Relaxed structures from a DFT study of C on Si's site at the Lomer edge dislocation in Si (Fd-3m)

They can include metastable forms and reference structures, such as a clean host or a free molecule. Learned potentials proposed many of the starting structures, and made any amorphous part.

The defect in the dipole's cell (CSi559), relaxed in r2SCAN:
560
Lattice="19.118 -19.3038 -1.9265 19.1181 19.3038 1.9234 0 0 15.3992" pbc="T T T"
Si 19.18 -17.248 -0.001
Si 21.204 -15.866 -0.002
Si 17.366 -15.843 -0.002
Si 15.892 -11.679 -0.001
Si 19.627 -11.738 -0.002
Si 23.468 -11.73 -0.003
Si 12.119 -11.563 -0.001
Si 25.449 -10.365 -0.003
Si 10.191 -10.293 -0.001
Si 14.043 -10.299 -0.001
Si 17.781 -10.318 -0.002
Si 21.551 -10.342 -0.003
Si 8.273 -6.472 0
Si 12.114 -6.472 -0.001
Si 15.822 -6.314 -0.001
Si 19.529 -6.194 -0.003
Si 23.399 -6.159 -0.004
Si 27.351 -6.028 -0.003
Si 31.273 -6.03 -0.002
Si 10.193 -5.237 -0.001
Si 6.49 -5.022 0
Si 13.897 -5.022 -0.001
Si 17.575 -4.818 -0.002
Si 21.394 -4.805 -0.003
Si 25.291 -4.729 -0.002
Si 33.335 -4.736 -0.001
Si 29.31 -4.563 -0.003
Si 9.002 -1.242 -0.001
Si 11.385 -1.242 0
Si 5.405 -0.764 0
Si 14.98 -0.763 -0.001
Si 1.529 -0.707 0
Si 18.853 -0.708 0.001
Si 22.721 -0.668 0
Si 35.88 -0.662 -0.001
Si 31.909 -0.526 0.008
Si 26.685 -0.451 0.059
Si 28.044 1.443 0.29
Si 18.834 -18.593 1.923
Si 17.571 -14.487 1.922
Si 21.39 -14.495 1.923
Si 19.526 -13.107 1.922
Si 23.393 -13.134 1.922
Si 15.824 -12.988 1.926
Si 10.193 -9.012 1.923
Si 14.044 -9.016 1.924
Si 17.781 -8.983 1.924
Si 21.552 -8.95 1.923
Si 25.45 -8.929 1.923
Si 29.313 -8.923 1.922
Si 8.262 -7.747 1.924
Si 12.124 -7.747 1.923
Si 15.888 -7.627 1.924
Si 19.626 -7.56 1.923
Si 23.471 -7.561 1.923
Si 27.377 -7.477 1.922
Si 10.192 -3.992 1.924
Si 6.582 -3.72 1.925
Si 13.804 -3.721 1.924
Si 17.387 -3.462 1.923
Si 21.213 -3.436 1.923
Si 25.159 -3.337 1.923
Si 33.454 -3.337 1.923
Si 29.302 -3.104 1.923
Si 8.504 -2.476 1.924
Si 11.881 -2.477 1.924
Si 4.983 -2.098 1.925
Si 15.401 -2.098 1.923
Si 19.196 -2.055 1.924
Si 23.053 -2.021 1.923
Si 35.561 -2.02 1.922
Si 27.044 -1.885 1.923
Si 31.55 -1.895 1.923
Si 7.937 1.897 1.924
Si 12.46 1.897 1.924
Si 3.929 2.023 1.925
Si 16.48 2.024 1.924
Si 20.377 2.059 1.924
Si 24.222 2.113 1.923
Si 34.485 2.101 1.922
C 27.692 2.516 1.923
Si 30.987 2.518 1.923
Si 10.197 3.113 1.924
Si 6.04 3.344 1.924
Si 14.361 3.343 1.924
Si 18.334 3.435 1.924
Si 22.202 3.47 1.924
Si 26.037 3.522 1.923
Si 29.108 3.808 1.923
Si 32.91 3.753 1.922
Si 8.258 7.487 1.924
Si 12.133 7.486 1.924
Si 16.042 7.57 1.924
Si 19.886 7.561 1.924
Si 23.626 7.609 1.923
Si 27.381 7.742 1.923
Si 10.195 8.93 1.924
Si 14.06 8.936 1.924
Si 17.96 8.955 1.924
Si 21.735 8.974 1.923
Si 25.461 9.007 1.923
Si 23.681 12.994 1.923
Si 16.11 13.139 1.925
Si 19.978 13.105 1.924
Si 18.113 14.496 1.924
Si 21.927 14.487 1.924
Si 28.044 1.443 3.555
Si 19.189 -17.249 3.847
Si 21.209 -15.866 3.847
Si 17.379 -15.842 3.848
Si 19.624 -11.738 3.848
Si 23.467 -11.73 3.847
Si 12.1 -11.594 3.824
Si 25.448 -10.365 3.848
Si 10.193 -10.295 3.846
Si 14.026 -10.319 3.836
Si 17.778 -10.318 3.85
Si 21.549 -10.342 3.848
Si 8.273 -6.473 3.849
Si 12.114 -6.472 3.848
Si 15.822 -6.313 3.849
Si 19.529 -6.194 3.849
Si 23.399 -6.159 3.849
Si 27.351 -6.028 3.848
Si 31.273 -6.03 3.847
Si 10.193 -5.238 3.849
Si 6.49 -5.023 3.849
Si 13.896 -5.023 3.848
Si 17.575 -4.818 3.849
Si 21.394 -4.805 3.849
Si 25.291 -4.729 3.847
Si 33.335 -4.736 3.847
Si 29.31 -4.563 3.848
Si 9.002 -1.243 3.849
Si 11.385 -1.243 3.849
Si 5.405 -0.765 3.85
Si 14.98 -0.764 3.848
Si 1.529 -0.708 3.849
Si 18.852 -0.709 3.847
Si 22.721 -0.667 3.846
Si 35.881 -0.663 3.846
Si 26.685 -0.451 3.787
Si 31.908 -0.526 3.837
Si 7.542 0.546 3.849
Si 12.844 0.545 3.849
Si 3.596 0.669 3.85
Si 16.79 0.668 3.849
Si 20.666 0.709 3.849
Si 24.526 0.765 3.845
Si 34.064 0.767 3.847
Si 30.437 1.27 3.805
Si 10.196 4.575 3.849
Si 6.168 4.743 3.849
Si 14.226 4.741 3.849
Si 18.127 4.805 3.847
Si 21.949 4.814 3.846
Si 25.678 4.946 3.785
Si 29.267 5.174 3.797
Si 8.232 6.038 3.849
Si 12.16 6.037 3.848
Si 16.12 6.166 3.848
Si 19.992 6.193 3.847
Si 23.738 6.257 3.814
Si 31.194 6.425 3.814
Si 17.958 10.347 3.849
Si 21.731 10.312 3.847
Si 25.458 10.292 3.847
Si 14.059 10.372 3.849
Si 16.039 11.735 3.849
Si 19.884 11.736 3.848
Si 23.615 11.68 3.847
Si 12.131 11.825 3.849
Si 22.114 15.844 3.848
Si 18.287 15.869 3.849
Si 20.303 17.251 3.848
Si 15.889 -11.68 3.851
Si 33.016 5.031 3.853
Si 27.392 6.471 3.851
Si 25.19 -3.297 5.748
Si 27.088 -1.82 5.736
Si 27.615 2.483 5.668
Si 30.97 2.476 5.75
Si 23.644 7.586 5.747
Si 18.844 -18.593 5.773
Si 17.573 -14.486 5.773
Si 21.391 -14.495 5.773
Si 19.527 -13.105 5.773
Si 23.393 -13.133 5.773
Si 15.815 -12.999 5.772
Si 10.195 -9.015 5.772
Si 14.036 -9.027 5.764
Si 17.779 -8.984 5.775
Si 21.551 -8.95 5.773
Si 25.449 -8.929 5.773
Si 29.313 -8.922 5.772
Si 8.262 -7.751 5.772
Si 12.124 -7.748 5.773
Si 15.881 -7.635 5.769
Si 19.624 -7.561 5.774
Si 23.47 -7.562 5.773
Si 27.376 -7.476 5.772
Si 10.193 -3.993 5.775
Si 6.582 -3.722 5.775
Si 13.805 -3.721 5.773
Si 17.389 -3.461 5.774
Si 21.221 -3.431 5.772
Si 33.458 -3.333 5.768
Si 29.315 -3.091 5.767
Si 8.505 -2.477 5.774
Si 11.882 -2.478 5.774
Si 4.985 -2.099 5.775
Si 15.403 -2.098 5.773
Si 19.2 -2.053 5.773
Si 23.062 -2.013 5.77
Si 35.566 -2.02 5.771
Si 31.56 -1.884 5.766
Si 7.936 1.897 5.774
Si 12.45 1.896 5.774
Si 3.933 2.023 5.774
Si 16.454 2.022 5.773
Si 20.313 2.054 5.773
Si 24.112 2.105 5.77
Si 34.508 2.099 5.769
Si 10.193 3.112 5.774
Si 6.04 3.345 5.774
Si 14.346 3.343 5.774
Si 18.296 3.437 5.773
Si 22.123 3.459 5.773
Si 25.706 3.733 5.765
Si 32.902 3.713 5.765
Si 29.294 4.003 5.767
Si 8.257 7.487 5.774
Si 12.133 7.485 5.774
Si 16.043 7.569 5.773
Si 19.889 7.559 5.771
Si 27.382 7.747 5.773
Si 10.195 8.93 5.774
Si 14.061 8.935 5.773
Si 17.963 8.955 5.773
Si 21.749 8.959 5.76
Si 25.459 9.007 5.77
Si 23.681 12.994 5.772
Si 16.11 13.139 5.773
Si 19.977 13.106 5.772
Si 18.112 14.496 5.773
Si 21.927 14.487 5.773
Si 28.114 1.26 7.644
Si 19.194 -17.249 7.698
Si 21.212 -15.866 7.698
Si 17.384 -15.842 7.698
Si 15.885 -11.687 7.699
Si 19.626 -11.737 7.699
Si 23.467 -11.729 7.698
Si 12.12 -11.563 7.699
Si 25.448 -10.363 7.698
Si 10.193 -10.292 7.699
Si 14.042 -10.299 7.699
Si 17.776 -10.323 7.699
Si 21.551 -10.339 7.7
Si 8.273 -6.477 7.699
Si 12.115 -6.474 7.698
Si 15.818 -6.322 7.698
Si 19.532 -6.191 7.697
Si 23.409 -6.144 7.689
Si 27.353 -6.023 7.695
Si 31.274 -6.027 7.695
Si 10.193 -5.241 7.699
Si 6.491 -5.026 7.699
Si 13.897 -5.024 7.698
Si 17.572 -4.824 7.697
Si 21.396 -4.8 7.697
Si 25.305 -4.706 7.683
Si 33.336 -4.733 7.695
Si 29.312 -4.558 7.693
Si 9.002 -1.243 7.699
Si 11.385 -1.244 7.699
Si 5.408 -0.765 7.699
Si 14.978 -0.764 7.698
Si 1.536 -0.709 7.699
Si 18.85 -0.709 7.698
Si 22.725 -0.662 7.696
Si 35.899 -0.666 7.696
Si 26.668 -0.53 7.693
Si 31.953 -0.539 7.693
Si 7.544 0.545 7.699
Si 12.842 0.545 7.699
Si 3.601 0.669 7.699
Si 16.785 0.669 7.698
Si 20.659 0.712 7.698
Si 24.532 0.773 7.695
Si 34.09 0.767 7.696
Si 30.493 1.249 7.686
Si 10.194 4.574 7.699
Si 6.167 4.743 7.699
Si 14.22 4.742 7.699
Si 18.115 4.808 7.698
Si 21.931 4.816 7.697
Si 25.612 5.021 7.698
Si 33.004 5.014 7.692
Si 29.302 5.236 7.699
Si 8.231 6.039 7.699
Si 12.157 6.037 7.699
Si 16.112 6.168 7.699
Si 19.98 6.195 7.698
Si 23.686 6.307 7.696
Si 27.387 6.476 7.7
Si 31.224 6.466 7.694
Si 17.959 10.346 7.698
Si 21.736 10.304 7.688
Si 25.456 10.291 7.696
Si 14.059 10.372 7.698
Si 16.04 11.735 7.698
Si 19.888 11.731 7.693
Si 23.614 11.68 7.696
Si 12.132 11.825 7.698
Si 22.115 15.843 7.698
Si 18.29 15.867 7.698
Si 20.306 17.251 7.698
Si 18.844 -18.593 9.623
Si 17.573 -14.486 9.623
Si 21.39 -14.495 9.623
Si 19.526 -13.106 9.623
Si 23.393 -13.133 9.622
Si 15.815 -13 9.625
Si 10.195 -9.014 9.626
Si 14.037 -9.026 9.633
Si 17.781 -8.983 9.622
Si 21.558 -8.94 9.622
Si 25.451 -8.924 9.622
Si 29.313 -8.919 9.622
Si 8.262 -7.751 9.626
Si 12.125 -7.748 9.625
Si 15.883 -7.634 9.628
Si 19.626 -7.559 9.622
Si 23.48 -7.545 9.622
Si 27.376 -7.471 9.622
Si 10.193 -3.993 9.623
Si 6.583 -3.723 9.623
Si 13.805 -3.722 9.623
Si 17.388 -3.463 9.621
Si 21.219 -3.431 9.622
Si 25.172 -3.325 9.622
Si 33.461 -3.336 9.622
Si 29.315 -3.101 9.622
Si 8.505 -2.478 9.623
Si 11.882 -2.478 9.623
Si 4.985 -2.099 9.624
Si 15.402 -2.098 9.623
Si 19.197 -2.054 9.622
Si 23.06 -2.013 9.623
Si 35.569 -2.021 9.621
Si 27.068 -1.879 9.622
Si 31.565 -1.886 9.622
Si 7.937 1.896 9.624
Si 12.449 1.896 9.624
Si 3.935 2.022 9.624
Si 16.452 2.022 9.623
Si 20.31 2.055 9.623
Si 24.106 2.101 9.623
Si 34.515 2.099 9.621
Si 27.624 2.475 9.622
Si 30.991 2.472 9.622
Si 10.193 3.112 9.624
Si 6.042 3.345 9.624
Si 14.345 3.343 9.624
Si 18.293 3.438 9.623
Si 22.119 3.462 9.623
Si 25.705 3.721 9.622
Si 32.913 3.718 9.622
Si 29.307 3.99 9.622
Si 8.257 7.488 9.624
Si 12.131 7.487 9.624
Si 16.039 7.571 9.624
Si 19.882 7.563 9.624
Si 23.615 7.62 9.623
Si 27.378 7.752 9.623
Si 10.194 8.932 9.624
Si 14.058 8.938 9.624
Si 17.957 8.957 9.624
Si 21.728 8.982 9.623
Si 25.454 9.012 9.623
Si 23.681 12.991 9.622
Si 16.11 13.14 9.622
Si 19.982 13.097 9.623
Si 18.117 14.491 9.622
Si 21.928 14.485 9.623
Si 19.189 -17.249 11.549
Si 21.209 -15.866 11.548
Si 17.379 -15.843 11.548
Si 15.889 -11.68 11.545
Si 19.626 -11.737 11.546
Si 23.468 -11.729 11.547
Si 25.448 -10.363 11.546
Si 17.779 -10.318 11.546
Si 21.551 -10.339 11.545
Si 8.273 -6.472 11.549
Si 12.114 -6.472 11.549
Si 15.824 -6.312 11.548
Si 19.532 -6.192 11.547
Si 27.353 -6.023 11.55
Si 31.273 -6.026 11.55
Si 10.194 -5.238 11.549
Si 6.49 -5.022 11.549
Si 13.898 -5.022 11.549
Si 17.577 -4.817 11.548
Si 21.397 -4.801 11.548
Si 33.335 -4.732 11.55
Si 9.002 -1.244 11.548
Si 11.385 -1.244 11.549
Si 5.408 -0.765 11.549
Si 14.978 -0.764 11.548
Si 1.536 -0.709 11.549
Si 18.85 -0.71 11.548
Si 22.725 -0.662 11.549
Si 35.899 -0.667 11.547
Si 7.544 0.545 11.549
Si 12.842 0.545 11.548
Si 3.601 0.668 11.549
Si 16.786 0.669 11.548
Si 20.659 0.711 11.547
Si 34.09 0.766 11.547
Si 10.194 4.574 11.549
Si 6.167 4.743 11.549
Si 14.22 4.742 11.549
Si 18.115 4.808 11.549
Si 21.931 4.816 11.549
Si 25.611 5.021 11.547
Si 29.302 5.235 11.546
Si 8.231 6.038 11.549
Si 12.157 6.037 11.549
Si 16.112 6.168 11.549
Si 19.98 6.195 11.549
Si 27.387 6.476 11.545
Si 31.223 6.465 11.55
Si 17.958 10.348 11.55
Si 14.058 10.374 11.549
Si 16.039 11.738 11.549
Si 23.614 11.68 11.549
Si 12.131 11.829 11.549
Si 22.116 15.843 11.548
Si 18.292 15.866 11.547
Si 20.307 17.25 11.548
Si 12.1 -11.594 11.573
Si 10.193 -10.295 11.551
Si 14.026 -10.319 11.561
Si 23.41 -6.144 11.555
Si 25.305 -4.706 11.561
Si 29.312 -4.558 11.551
Si 26.668 -0.53 11.552
Si 31.953 -0.539 11.551
Si 24.532 0.773 11.551
Si 30.493 1.249 11.558
Si 28.114 1.26 11.6
Si 33.004 5.014 11.552
Si 23.686 6.307 11.55
Si 21.735 10.305 11.558
Si 25.456 10.292 11.55
Si 19.888 11.731 11.554
Si 18.834 -18.592 13.473
Si 17.572 -14.486 13.473
Si 21.39 -14.495 13.472
Si 19.527 -13.106 13.472
Si 23.393 -13.133 13.472
Si 15.824 -12.987 13.47
Si 10.193 -9.012 13.475
Si 14.044 -9.016 13.473
Si 17.781 -8.983 13.472
Si 21.552 -8.95 13.471
Si 25.45 -8.928 13.472
Si 29.313 -8.922 13.472
Si 8.262 -7.747 13.474
Si 12.124 -7.747 13.474
Si 15.888 -7.627 13.472
Si 19.626 -7.56 13.471
Si 23.471 -7.561 13.471
Si 27.376 -7.476 13.472
Si 10.194 -3.991 13.474
Si 6.582 -3.72 13.474
Si 13.805 -3.72 13.474
Si 17.39 -3.459 13.473
Si 21.221 -3.431 13.473
Si 25.19 -3.297 13.497
Si 33.458 -3.333 13.477
Si 29.314 -3.091 13.478
Si 8.505 -2.476 13.473
Si 11.882 -2.477 13.474
Si 4.984 -2.098 13.474
Si 15.403 -2.097 13.473
Si 19.201 -2.051 13.474
Si 23.062 -2.013 13.475
Si 35.565 -2.019 13.473
Si 31.559 -1.884 13.479
Si 27.088 -1.819 13.509
Si 7.937 1.896 13.474
Si 12.451 1.896 13.474
Si 3.933 2.022 13.474
Si 16.454 2.022 13.473
Si 20.313 2.054 13.473
Si 24.112 2.105 13.477
Si 34.507 2.098 13.473
Si 30.97 2.475 13.495
Si 10.194 3.112 13.474
Si 6.041 3.344 13.473
Si 14.347 3.343 13.474
Si 18.296 3.436 13.474
Si 22.123 3.458 13.474
Si 25.706 3.733 13.48
Si 32.902 3.712 13.479
Si 29.294 4.003 13.478
Si 8.257 7.488 13.473
Si 12.133 7.486 13.474
Si 16.043 7.57 13.475
Si 19.889 7.56 13.476
Si 23.644 7.586 13.499
Si 27.382 7.747 13.472
Si 10.195 8.931 13.473
Si 14.061 8.937 13.474
Si 17.962 8.955 13.475
Si 21.749 8.959 13.486
Si 25.459 9.007 13.475
Si 23.681 12.994 13.474
Si 16.109 13.141 13.475
Si 19.977 13.106 13.474
Si 18.113 14.497 13.474
Si 21.927 14.487 13.474
Si 27.615 2.484 13.577
Si 7.542 0.546 15.399
Si 12.845 0.545 15.398
Si 3.596 0.669 15.399
Si 16.79 0.668 15.398
Si 20.666 0.709 15.397
Si 24.526 0.764 15.401
Si 34.063 0.768 15.396
Si 30.437 1.27 15.441
Si 10.196 4.575 15.398
Si 6.168 4.743 15.398
Si 14.226 4.741 15.399
Si 18.127 4.805 15.4
Si 21.948 4.813 15.4
Si 33.016 5.03 15.391
Si 29.267 5.174 15.448
Si 8.232 6.038 15.398
Si 12.16 6.037 15.399
Si 16.12 6.166 15.4
Si 19.992 6.193 15.4
Si 23.737 6.257 15.432
Si 31.195 6.424 15.431
Si 27.392 6.471 15.394
Si 17.958 10.347 15.399
Si 21.731 10.312 15.399
Si 25.458 10.293 15.399
Si 14.059 10.373 15.399
Si 16.039 11.736 15.399
Si 19.884 11.736 15.398
Si 23.615 11.68 15.398
Si 12.131 11.826 15.399
Si 22.115 15.844 15.399
Si 18.289 15.869 15.4
Si 20.305 17.251 15.398
Si 25.678 4.946 15.459
